Relaxed structures: P-3m1 Sb2Te(0001) on Pca21 Bi2MoO6(100)

11 cells of Sb2Te(0001) on 2 of Bi2MoO6(100), with [5-4-10] along [001]; the film is strained by +4.9% and −4.8% in the plane and +0.5% along its normal. The learned potential PET-MAD placed the film on the substrate, for up to three pairs of terminations. DFT then relaxed up to 6 Å on each side of the interface, with the rest of the substrate held and the rest of the film rigid, and the same atoms of each slab alone.

The interface (56 Bi, 28 Mo, 168 O, 66 Sb and 33 Te atoms), relaxed in r2SCAN+rVV10:
351
Lattice="10.9464 0 0 0 16.1837 0 0 0 50.4" pbc="T T F"
O 1.388 3.936 7.09
O 6.861 3.936 7.09
O 3.586 8.004 7.171
O 9.059 8.004 7.171
O 0.902 16.088 7.203
O 6.375 16.088 7.203
O 0.734 13.334 7.506
O 6.207 13.334 7.506
O 3.848 11.896 7.553
O 9.322 11.896 7.553
O 3.806 5.182 7.784
O 9.28 5.182 7.784
Bi 5.079 6.893 7.998
Bi 10.552 6.893 7.998
Bi 2.241 14.816 8.069
Bi 7.714 14.816 8.069
Mo 2.512 4.048 8.369
Mo 7.985 4.048 8.369
Mo 5.298 12.094 8.456
Mo 10.771 12.094 8.456
O 0.442 10.417 8.632
O 5.916 10.417 8.632
Bi 0.128 1.257 8.66
Bi 5.601 1.257 8.66
O 2.944 2.339 8.706
O 8.417 2.339 8.706
Bi 2.868 9.384 8.665
Bi 8.341 9.384 8.665
O 1.526 4.748 9.689
O 6.999 4.748 9.689
O 1.915 12.646 9.707
O 7.388 12.646 9.707
O 4.346 7.994 9.751
O 9.819 7.994 9.751
O 1.549 16.076 9.771
O 7.022 16.076 9.771
O 4.31 16.15 9.826
O 9.783 16.15 9.826
O 1.623 8.059 9.87
O 7.096 8.059 9.87
O 4.697 12.695 10.032
O 10.17 12.695 10.032
O 4.221 4.329 10.247
O 9.694 4.329 10.247
O 0.606 2.365 10.748
O 6.079 2.365 10.748
O 3.387 10.49 10.744
O 8.86 10.49 10.744
Bi 2.805 1.182 11.088
Bi 8.278 1.182 11.088
Bi 0.122 9.237 11.127
Bi 5.595 9.237 11.127
Mo 2.813 12.214 11.157
Mo 8.286 12.214 11.157
Mo 0.114 4.093 11.285
Mo 5.587 4.093 11.285
Bi 2.712 6.739 11.327
Bi 8.185 6.739 11.327
Bi 5.445 14.879 11.357
Bi 10.918 14.879 11.357
O 0.562 5.871 11.703
O 6.036 5.871 11.703
O 3.238 13.934 11.699
O 8.711 13.934 11.699
O 1.498 11.825 12.275
O 6.971 11.825 12.275
O 2.051 3.772 12.363
O 7.524 3.772 12.363
O 1.563 0.031 12.527
O 7.036 0.031 12.527
O 4.346 8.113 12.529
O 9.819 8.113 12.529
O 4.282 0.02 12.649
O 9.755 0.02 12.649
O 1.613 8.12 12.637
O 7.086 8.12 12.637
O 4.769 3.781 12.837
O 10.242 3.781 12.837
O 4.203 11.854 12.934
O 9.676 11.854 12.934
O 0.512 13.889 13.595
O 5.985 13.889 13.595
O 3.339 5.826 13.665
O 8.812 5.826 13.665
Mo 2.839 4.055 13.919
Mo 8.312 4.055 13.919
Bi 0.076 6.828 13.872
Bi 5.55 6.828 13.872
Bi 2.755 14.916 13.853
Bi 8.228 14.916 13.853
Mo 0.102 12.129 14.014
Mo 5.575 12.129 14.014
Bi 0.018 1.268 14.08
Bi 5.491 1.268 14.08
Bi 2.813 9.356 14.062
Bi 8.286 9.356 14.062
O 3.249 2.294 14.339
O 8.722 2.294 14.339
O 0.602 10.358 14.269
O 6.075 10.358 14.269
O 1.467 4.33 15
O 6.94 4.33 15
O 2.032 12.403 15.097
O 7.505 12.403 15.097
O 4.35 8.064 15.296
O 9.823 8.064 15.296
O 1.545 16.163 15.285
O 7.018 16.163 15.285
O 1.613 8.064 15.375
O 7.086 8.064 15.375
O 4.282 16.163 15.386
O 9.755 16.163 15.386
O 4.769 12.403 15.574
O 10.242 12.403 15.574
O 4.203 4.33 15.671
O 9.676 4.33 15.671
O 0.512 2.294 16.332
O 5.985 2.294 16.332
O 3.339 10.358 16.402
O 8.812 10.358 16.402
Bi 2.755 1.268 16.59
Bi 8.228 1.268 16.59
Bi 0.076 9.356 16.609
Bi 5.55 9.356 16.609
Mo 2.839 12.129 16.656
Mo 8.312 12.129 16.656
Mo 0.102 4.055 16.751
Mo 5.575 4.055 16.751
Bi 2.813 6.828 16.799
Bi 8.286 6.828 16.799
Bi 0.018 14.916 16.817
Bi 5.491 14.916 16.817
O 0.602 5.826 17.006
O 6.075 5.826 17.006
O 3.249 13.889 17.076
O 8.722 13.889 17.076
O 1.467 11.854 17.737
O 6.94 11.854 17.737
O 2.032 3.781 17.834
O 7.505 3.781 17.834
O 1.545 0.02 18.022
O 7.018 0.02 18.022
O 4.35 8.12 18.033
O 9.823 8.12 18.033
O 4.282 0.02 18.123
O 9.755 0.02 18.123
O 1.613 8.12 18.112
O 7.086 8.12 18.112
O 4.769 3.781 18.311
O 10.242 3.781 18.311
O 4.203 11.854 18.408
O 9.676 11.854 18.408
O 3.339 5.826 19.139
O 8.812 5.826 19.139
O 0.512 13.889 19.069
O 5.985 13.889 19.069
Bi 0.076 6.828 19.346
Bi 5.55 6.828 19.346
Bi 2.755 14.916 19.327
Bi 8.228 14.916 19.327
Mo 2.839 4.055 19.393
Mo 8.312 4.055 19.393
Bi 2.813 9.356 19.536
Bi 8.286 9.356 19.536
Mo 0.102 12.129 19.489
Mo 5.575 12.129 19.489
Bi 0.018 1.268 19.555
Bi 5.491 1.268 19.555
O 0.602 10.358 19.743
O 6.075 10.358 19.743
O 3.249 2.294 19.813
O 8.722 2.294 19.813
O 1.467 4.33 20.474
O 6.94 4.33 20.474
O 2.032 12.403 20.571
O 7.505 12.403 20.571
O 4.338 8.025 20.812
O 9.83 8.03 20.81
O 1.538 16.141 20.782
O 7.013 16.111 20.815
O 9.763 16.143 20.845
O 1.63 8.052 20.855
O 7.079 8.055 20.859
O 4.304 16.154 20.901
O 10.244 12.445 21.039
O 4.752 12.454 21.035
O 9.691 4.363 21.111
O 4.238 4.364 21.157
O 5.985 2.235 21.695
O 0.519 2.256 21.725
O 3.257 10.303 21.728
O 8.816 10.295 21.666
Bi 2.689 1.319 22.034
Bi 8.204 1.3 22.058
Bi 0.031 9.42 22.05
Bi 5.507 9.371 22.115
Mo 2.881 12.065 22.107
Mo 8.352 12.058 22.106
Mo 0.104 4.029 22.197
Mo 5.591 3.963 22.225
Bi 2.876 6.926 22.278
Bi 8.347 6.906 22.268
Bi 0.029 14.982 22.272
Bi 5.559 15.008 22.332
O 0.591 5.788 22.622
O 6.146 5.701 22.728
O 3.316 13.857 22.737
O 8.781 13.773 22.755
O 2.039 3.674 23.192
O 7.07 11.663 23.214
O 1.571 11.828 23.23
O 7.505 3.478 23.286
O 1.544 0.034 23.573
O 9.734 0.088 23.567
O 4.384 8.109 23.589
O 1.623 8.164 23.607
O 7.081 8.208 23.566
O 9.816 8.194 23.626
O 9.894 11.401 23.569
O 4.375 11.511 23.576
O 4.273 0.07 23.695
O 7.016 0.111 23.662
O 4.737 3.493 23.706
O 10.194 3.614 23.674
O 8.781 5.737 24.557
O 6.034 13.719 24.624
O 0.301 13.872 24.591
Bi 0.206 6.888 24.749
Bi 2.794 14.861 24.663
Mo 2.675 4.011 24.825
Mo 8.156 4.081 24.84
O 3.448 5.623 24.826
Bi 5.731 6.805 24.778
Bi 8.407 15.014 24.81
Mo 10.735 12.187 24.932
Mo 5.337 12.105 24.962
Bi 8.119 9.438 25.121
Bi 5.165 1.36 25.222
Bi 10.723 1.46 25.213
Bi 2.476 9.519 25.302
O 3.274 2.437 25.538
O 6.243 10.663 25.597
O 8.952 2.708 25.73
O 1.234 4.277 25.747
O 6.682 4.377 25.711
O 0.972 11.096 25.716
O 9.419 12.339 26.049
O 4.066 12.473 26.078
O 9.674 0.014 26.241
O 7.285 7.906 26.221
O 1.083 8.322 26.202
O 4.036 16.083 26.317
Sb 5.737 8.052 28.009
Sb 7.772 0.676 28.062
Sb 8.905 5.139 28.109
Sb 9.856 9.468 28.097
Sb 10.908 13.975 28.147
Sb 0.938 2.142 28.241
Sb 4.875 3.666 28.236
Sb 1.952 6.499 28.235
Sb 6.845 12.473 28.215
Sb 4.083 15.414 28.281
Sb 2.911 10.719 28.374
Sb 7.438 9.952 29.548
Sb 9.412 2.654 29.578
Sb 6.5 5.686 29.575
Sb 10.46 7.055 29.65
Sb 0.447 11.472 29.642
Sb 8.474 14.467 29.635
Sb 1.559 15.884 29.676
Sb 5.524 1.313 29.788
Sb 2.51 4.106 29.801
Sb 4.471 12.662 29.8
Sb 3.455 8.343 29.9
Sb 9.97 0.166 32.084
Sb 3 1.64 32.11
Sb 6.97 3.11 32.106
Sb 0.003 4.574 32.096
Sb 4.01 6.056 32.144
Sb 7.962 7.525 32.106
Sb 1.015 8.994 32.085
Sb 4.982 10.533 32.061
Sb 8.969 11.931 32.093
Sb 1.992 13.403 32.11
Sb 5.989 14.888 32.104
Sb 7.56 0.666 33.613
Sb 0.594 2.138 33.613
Sb 4.574 3.609 33.613
Sb 8.555 5.08 33.613
Sb 1.589 6.551 33.613
Sb 5.569 8.023 33.613
Sb 9.55 9.494 33.613
Sb 2.584 10.965 33.613
Sb 6.565 12.437 33.613
Sb 10.545 13.908 33.613
Sb 3.579 15.379 33.613
Te 5.357 1.143 36.202
Te 9.338 2.614 36.202
Te 2.372 4.086 36.202
Te 6.353 5.557 36.202
Te 10.333 7.028 36.202
Te 3.367 8.499 36.202
Te 7.348 9.971 36.202
Te 0.382 11.442 36.202
Te 4.362 12.913 36.202
Te 8.343 14.384 36.202
Te 1.377 15.855 36.202
Sb 9.955 0.171 37.889
Sb 2.99 1.643 37.889
Sb 6.97 3.114 37.889
Sb 0.004 4.585 37.889
Sb 3.985 6.056 37.889
Sb 7.965 7.528 37.889
Sb 0.999 8.999 37.889
Sb 4.98 10.47 37.889
Sb 8.96 11.941 37.889
Sb 1.994 13.413 37.889
Sb 5.975 14.884 37.889
Te 7.484 0.669 39.809
Te 0.518 2.14 39.809
Te 4.499 3.611 39.809
Te 8.479 5.082 39.809
Te 1.513 6.554 39.809
Te 5.494 8.025 39.809
Te 9.474 9.496 39.809
Te 2.508 10.967 39.809
Te 6.489 12.439 39.809
Te 10.469 13.91 39.809
Te 3.503 15.381 39.809
Sb 5.057 1.169 41.779
Sb 9.038 2.64 41.779
Sb 2.072 4.111 41.779
Sb 6.052 5.582 41.779
Sb 10.033 7.054 41.779
Sb 3.067 8.525 41.779
Sb 7.048 9.996 41.779
Sb 0.082 11.467 41.779
Sb 4.062 12.939 41.779
Sb 8.043 14.41 41.779
Sb 1.077 15.881 41.779
Te 9.616 0.201 43.445
Te 2.65 1.672 43.445
Te 6.63 3.143 43.445
Te 10.611 4.614 43.445
Te 3.645 6.086 43.445
Te 7.625 7.557 43.445
Te 0.659 9.028 43.445
Te 4.64 10.499 43.445
Te 8.62 11.971 43.445
Te 1.655 13.442 43.445
Te 5.635 14.913 43.445

The strained slab of P-3m1 Sb2Te(0001) alone (66 Sb and 33 Te atoms), relaxed in r2SCAN+rVV10:
99
Lattice="10.9464 0 0 0 16.1837 0 0 0 28.8" pbc="T T F"
Sb 7.856 0.835 6.815
Sb 0.891 2.305 6.812
Sb 4.867 3.776 6.814
Sb 8.849 5.246 6.814
Sb 1.881 6.721 6.811
Sb 5.864 8.189 6.812
Sb 9.848 9.661 6.808
Sb 2.881 11.131 6.813
Sb 6.86 12.602 6.81
Sb 10.839 14.075 6.811
Sb 3.873 15.545 6.81
Sb 5.458 1.331 8.324
Sb 9.444 2.804 8.325
Sb 2.473 4.278 8.326
Sb 6.453 5.746 8.326
Sb 10.433 7.22 8.325
Sb 3.467 8.688 8.325
Sb 7.452 10.158 8.321
Sb 0.485 11.63 8.325
Sb 4.466 13.102 8.323
Sb 8.445 14.573 8.324
Sb 1.479 16.045 8.324
Sb 10.002 0.353 10.655
Sb 3.037 1.824 10.654
Sb 7.017 3.294 10.654
Sb 0.051 4.767 10.654
Sb 4.032 6.238 10.655
Sb 8.012 7.71 10.656
Sb 1.046 9.182 10.655
Sb 5.027 10.651 10.655
Sb 9.007 12.122 10.653
Sb 2.042 13.592 10.654
Sb 6.021 15.064 10.654
Sb 7.6 0.849 12.161
Sb 0.634 2.32 12.161
Sb 4.615 3.792 12.161
Sb 8.595 5.263 12.161
Sb 1.629 6.734 12.161
Sb 5.61 8.205 12.161
Sb 9.59 9.677 12.161
Sb 2.624 11.148 12.161
Sb 6.605 12.619 12.161
Sb 10.585 14.09 12.161
Sb 3.619 15.562 12.161
Te 5.398 1.326 14.749
Te 9.378 2.797 14.749
Te 2.412 4.268 14.749
Te 6.393 5.739 14.749
Te 10.373 7.211 14.749
Te 3.407 8.682 14.749
Te 7.388 10.153 14.749
Te 0.422 11.624 14.749
Te 4.403 13.096 14.749
Te 8.383 14.567 14.749
Te 1.417 16.038 14.749
Sb 9.996 0.354 16.436
Sb 3.03 1.825 16.436
Sb 7.01 3.296 16.436
Sb 0.044 4.768 16.436
Sb 4.025 6.239 16.436
Sb 8.005 7.71 16.436
Sb 1.04 9.181 16.436
Sb 5.02 10.653 16.436
Sb 9.001 12.124 16.436
Sb 2.035 13.595 16.436
Sb 6.015 15.066 16.436
Te 7.524 0.851 18.357
Te 0.558 2.322 18.357
Te 4.539 3.794 18.357
Te 8.519 5.265 18.357
Te 1.554 6.736 18.357
Te 5.534 8.207 18.357
Te 9.514 9.679 18.357
Te 2.549 11.15 18.357
Te 6.529 12.621 18.357
Te 10.51 14.092 18.357
Te 3.544 15.564 18.357
Sb 5.098 1.351 20.326
Sb 9.078 2.823 20.326
Sb 2.112 4.294 20.326
Sb 6.093 5.765 20.326
Sb 10.073 7.236 20.326
Sb 3.107 8.708 20.326
Sb 7.088 10.179 20.326
Sb 0.122 11.65 20.326
Sb 4.103 13.121 20.326
Sb 8.083 14.592 20.326
Sb 1.117 16.064 20.326
Te 9.656 0.383 21.992
Te 2.69 1.855 21.992
Te 6.67 3.326 21.992
Te 10.651 4.797 21.992
Te 3.685 6.268 21.992
Te 7.666 7.74 21.992
Te 0.7 9.211 21.992
Te 4.68 10.682 21.992
Te 8.661 12.153 21.992
Te 1.695 13.624 21.992
Te 5.675 15.096 21.992

The interface (56 Bi, 28 Mo, 168 O, 66 Sb and 33 Te atoms), relaxed in r2SCAN+rVV10:
351
Lattice="10.9464 0 0 0 16.1837 0 0 0 50.4" pbc="T T F"
O 1.624 3.781 7.075
O 7.097 3.781 7.075
O 3.43 8.178 7.182
O 8.904 8.178 7.182
O 3.705 16.052 7.273
O 9.178 16.052 7.273
O 3.981 12.137 7.454
O 9.454 12.137 7.454
O 3.804 5.355 7.784
O 9.278 5.355 7.784
O 0.824 13.597 7.756
O 6.297 13.597 7.756
Bi 5.026 7.144 7.914
Bi 10.499 7.144 7.914
Bi 5.065 1.064 8.318
Bi 10.538 1.064 8.318
O 0.509 10.443 8.342
O 5.982 10.443 8.342
Mo 2.658 4.096 8.386
Mo 8.131 4.096 8.386
Mo 5.419 12.181 8.406
Mo 10.892 12.181 8.406
Bi 2.826 14.689 8.604
Bi 8.299 14.689 8.604
Bi 2.803 9.565 8.689
Bi 8.276 9.565 8.689
O 3.338 2.436 8.783
O 8.811 2.436 8.783
O 1.557 4.737 9.621
O 7.03 4.737 9.621
O 1.487 16.095 9.606
O 6.96 16.095 9.606
O 4.358 8.046 9.735
O 9.831 8.046 9.735
O 1.954 12.257 9.715
O 7.427 12.257 9.715
O 1.628 8.136 9.827
O 7.101 8.136 9.827
O 4.222 16.116 9.924
O 9.695 16.116 9.924
O 4.723 12.564 10.034
O 10.196 12.564 10.034
O 4.208 4.489 10.272
O 9.682 4.489 10.272
O 0.53 2.418 10.641
O 6.003 2.418 10.641
O 3.418 10.359 10.927
O 8.892 10.359 10.927
Bi 2.562 1.271 11.002
Bi 8.035 1.271 11.002
Bi 0.109 9.263 11.139
Bi 5.582 9.263 11.139
Mo 2.841 12.104 11.213
Mo 8.315 12.104 11.213
Mo 0.1 4.115 11.27
Mo 5.573 4.115 11.27
Bi 2.722 6.794 11.269
Bi 8.195 6.794 11.269
Bi 5.439 14.885 11.384
Bi 10.912 14.885 11.384
O 3.192 13.905 11.592
O 8.665 13.905 11.592
O 0.62 5.869 11.686
O 6.093 5.869 11.686
O 1.507 11.815 12.34
O 6.98 11.815 12.34
O 2.038 3.732 12.356
O 7.512 3.732 12.356
O 1.528 0.029 12.498
O 7.001 0.029 12.498
O 4.361 8.111 12.521
O 9.834 8.111 12.521
O 4.282 0.02 12.638
O 9.755 0.02 12.638
O 1.613 8.12 12.627
O 7.086 8.12 12.627
O 4.769 3.781 12.826
O 10.242 3.781 12.826
O 4.203 11.854 12.923
O 9.676 11.854 12.923
O 0.512 13.889 13.584
O 5.985 13.889 13.584
O 3.339 5.826 13.654
O 8.812 5.826 13.654
Bi 2.755 14.916 13.843
Bi 8.228 14.916 13.843
Mo 2.839 4.055 13.909
Mo 8.312 4.055 13.909
Bi 0.076 6.828 13.861
Bi 5.55 6.828 13.861
Mo 0.102 12.129 14.004
Mo 5.575 12.129 14.004
Bi 0.018 1.268 14.07
Bi 5.491 1.268 14.07
Bi 2.813 9.356 14.051
Bi 8.286 9.356 14.051
O 3.249 2.294 14.328
O 8.722 2.294 14.328
O 0.602 10.358 14.259
O 6.075 10.358 14.259
O 1.467 4.33 14.989
O 6.94 4.33 14.989
O 2.032 12.403 15.086
O 7.505 12.403 15.086
O 4.35 8.064 15.286
O 9.823 8.064 15.286
O 1.545 16.163 15.274
O 7.018 16.163 15.274
O 1.613 8.064 15.364
O 7.086 8.064 15.364
O 4.282 16.163 15.376
O 9.755 16.163 15.376
O 4.769 12.403 15.564
O 10.242 12.403 15.564
O 4.203 4.33 15.66
O 9.676 4.33 15.66
O 0.512 2.294 16.322
O 5.985 2.294 16.322
O 3.339 10.358 16.391
O 8.812 10.358 16.391
Bi 2.755 1.268 16.58
Bi 8.228 1.268 16.58
Bi 0.076 9.356 16.598
Bi 5.55 9.356 16.598
Mo 2.839 12.129 16.646
Mo 8.312 12.129 16.646
Mo 0.102 4.055 16.741
Mo 5.575 4.055 16.741
Bi 2.813 6.828 16.789
Bi 8.286 6.828 16.789
Bi 0.018 14.916 16.807
Bi 5.491 14.916 16.807
O 0.602 5.826 16.996
O 6.075 5.826 16.996
O 3.249 13.889 17.065
O 8.722 13.889 17.065
O 1.467 11.854 17.726
O 6.94 11.854 17.726
O 2.032 3.781 17.823
O 7.505 3.781 17.823
O 1.545 0.02 18.011
O 7.018 0.02 18.011
O 4.35 8.12 18.023
O 9.823 8.12 18.023
O 4.282 0.02 18.113
O 9.755 0.02 18.113
O 1.613 8.12 18.101
O 7.086 8.12 18.101
O 4.769 3.781 18.301
O 10.242 3.781 18.301
O 4.203 11.854 18.398
O 9.676 11.854 18.398
O 3.339 5.826 19.128
O 8.812 5.826 19.128
O 0.512 13.889 19.059
O 5.985 13.889 19.059
Bi 0.076 6.828 19.335
Bi 5.55 6.828 19.335
Bi 2.755 14.916 19.317
Bi 8.228 14.916 19.317
Mo 2.839 4.055 19.383
Mo 8.312 4.055 19.383
Bi 0.018 1.268 19.544
Bi 5.491 1.268 19.544
Bi 2.813 9.356 19.526
Bi 8.286 9.356 19.526
Mo 0.102 12.129 19.478
Mo 5.575 12.129 19.478
O 0.602 10.358 19.733
O 6.075 10.358 19.733
O 3.249 2.294 19.803
O 8.722 2.294 19.803
O 1.467 4.33 20.464
O 6.94 4.33 20.464
O 2.032 12.403 20.56
O 7.505 12.403 20.56
O 1.532 16.137 20.749
O 7.005 16.147 20.747
O 4.359 8.023 20.801
O 9.814 8.002 20.817
O 1.608 8.062 20.848
O 7.104 8.054 20.867
O 4.287 16.134 20.899
O 9.742 16.142 20.893
O 4.767 12.473 21.037
O 10.25 12.468 21.046
O 4.253 4.378 21.1
O 9.724 4.374 21.115
O 3.389 10.31 21.64
O 0.514 2.221 21.703
O 5.993 2.24 21.73
O 8.823 10.312 21.667
Bi 2.702 1.313 21.988
Bi 8.182 1.322 21.976
Bi 5.51 9.429 22.046
Bi 0.034 9.397 22.076
Mo 2.894 12.07 22.082
Mo 8.367 12.079 22.082
Mo 0.109 3.977 22.215
Mo 5.59 4.004 22.204
Bi 2.872 6.922 22.247
Bi 8.355 6.938 22.271
Bi 5.384 14.928 22.34
Bi 10.838 14.892 22.309
O 3.273 13.787 22.731
O 8.779 13.811 22.694
O 0.645 5.716 22.761
O 6.042 5.792 22.774
O 7.492 3.609 23.224
O 1.618 11.586 23.184
O 7.068 11.695 23.184
O 1.992 3.453 23.295
O 7.028 0.086 23.504
O 1.557 0.101 23.558
O 10.146 3.53 23.641
O 4.676 3.569 23.628
O 9.813 8.134 23.585
O 1.615 8.214 23.586
O 4.323 8.195 23.582
O 7.09 8.201 23.644
O 4.421 11.467 23.577
O 9.876 11.472 23.602
O 4.329 0.016 23.831
O 9.79 16.178 23.831
O 3.528 5.714 24.521
O 0.785 13.682 24.451
O 6.137 13.688 24.64
Bi 5.607 6.753 24.745
Mo 2.729 4.094 24.815
Mo 8.189 4.08 24.828
O 9.119 5.645 24.797
Bi 0.236 6.734 24.805
Bi 5.726 1.296 24.899
Mo 5.456 12.028 24.912
Mo 10.934 12.084 24.896
Bi 0.201 1.211 24.95
Bi 2.755 9.396 25.027
Bi 2.553 14.905 24.985
Bi 8.048 14.944 25.004
Bi 8.223 9.347 25.116
O 6.436 10.66 25.538
O 1.267 4.629 25.637
O 6.728 4.614 25.647
O 0.805 10.659 25.612
O 8.691 2.631 25.676
O 3.361 2.754 25.746
O 9.765 12.624 26.04
O 6.681 16.114 26.133
O 4.284 12.27 26.157
O 1.093 15.947 26.159
O 2.138 7.904 26.308
O 7.323 7.927 26.347
Sb 0.608 8.186 27.892
Sb 3.707 5.26 28.131
Sb 7.793 6.867 28.08
Sb 4.661 9.663 28.086
Sb 1.706 12.725 28.114
Sb 2.804 0.883 28.188
Sb 10.58 3.768 28.16
Sb 5.7 14.115 28.218
Sb 9.59 15.607 28.153
Sb 6.616 2.289 28.266
Sb 8.636 11.085 28.283
Sb 1.259 5.812 29.533
Sb 2.212 10.161 29.463
Sb 0.346 1.34 29.613
Sb 5.317 7.235 29.573
Sb 10.262 13.153 29.631
Sb 6.196 11.622 29.689
Sb 3.289 14.604 29.716
Sb 4.264 2.893 29.771
Sb 8.223 4.125 29.756
Sb 9.242 8.738 29.806
Sb 7.247 16.044 29.756
Sb 8.777 1.944 32.002
Sb 6.82 9.213 32.047
Sb 4.807 0.395 32.077
Sb 1.815 3.337 32.065
Sb 5.797 4.799 32.074
Sb 9.786 6.281 32.085
Sb 2.814 7.753 32.051
Sb 10.768 10.694 32.074
Sb 3.81 12.153 32.068
Sb 7.807 13.655 32.09
Sb 0.811 15.096 32.069
Sb 2.403 0.891 33.578
Sb 6.384 2.362 33.578
Sb 10.364 3.834 33.578
Sb 3.398 5.305 33.578
Sb 7.379 6.776 33.578
Sb 0.413 8.248 33.578
Sb 4.394 9.719 33.578
Sb 8.374 11.19 33.578
Sb 1.408 12.661 33.578
Sb 5.389 14.133 33.578
Sb 9.369 15.604 33.578
Te 0.201 1.368 36.166
Te 4.182 2.839 36.166
Te 8.162 4.31 36.166
Te 1.196 5.782 36.166
Te 5.177 7.253 36.166
Te 9.157 8.724 36.166
Te 2.191 10.195 36.166
Te 6.172 11.667 36.166
Te 10.152 13.138 36.166
Te 3.186 14.609 36.166
Te 7.167 16.08 36.166
Sb 4.799 0.396 37.853
Sb 8.78 1.867 37.853
Sb 1.814 3.339 37.853
Sb 5.794 4.81 37.853
Sb 9.775 6.281 37.853
Sb 2.809 7.752 37.853
Sb 6.789 9.224 37.853
Sb 10.77 10.695 37.853
Sb 3.804 12.166 37.853
Sb 7.784 13.637 37.853
Sb 0.819 15.109 37.853
Te 2.328 0.893 39.774
Te 6.308 2.365 39.774
Te 10.289 3.836 39.774
Te 3.323 5.307 39.774
Te 7.303 6.778 39.774
Te 0.337 8.25 39.774
Te 4.318 9.721 39.774
Te 8.298 11.192 39.774
Te 1.333 12.663 39.774
Te 5.313 14.135 39.774
Te 9.293 15.606 39.774
Sb 10.847 1.393 41.743
Sb 3.881 2.865 41.743
Sb 7.862 4.336 41.743
Sb 0.896 5.807 41.743
Sb 4.877 7.279 41.743
Sb 8.857 8.75 41.743
Sb 1.891 10.221 41.743
Sb 5.872 11.692 41.743
Sb 9.852 13.164 41.743
Sb 2.886 14.635 41.743
Sb 6.867 16.106 41.743
Te 4.459 0.425 43.409
Te 8.44 1.897 43.409
Te 1.474 3.368 43.409
Te 5.454 4.839 43.409
Te 9.435 6.311 43.409
Te 2.469 7.782 43.409
Te 6.449 9.253 43.409
Te 10.43 10.724 43.409
Te 3.464 12.195 43.409
Te 7.445 13.667 43.409
Te 0.479 15.138 43.409
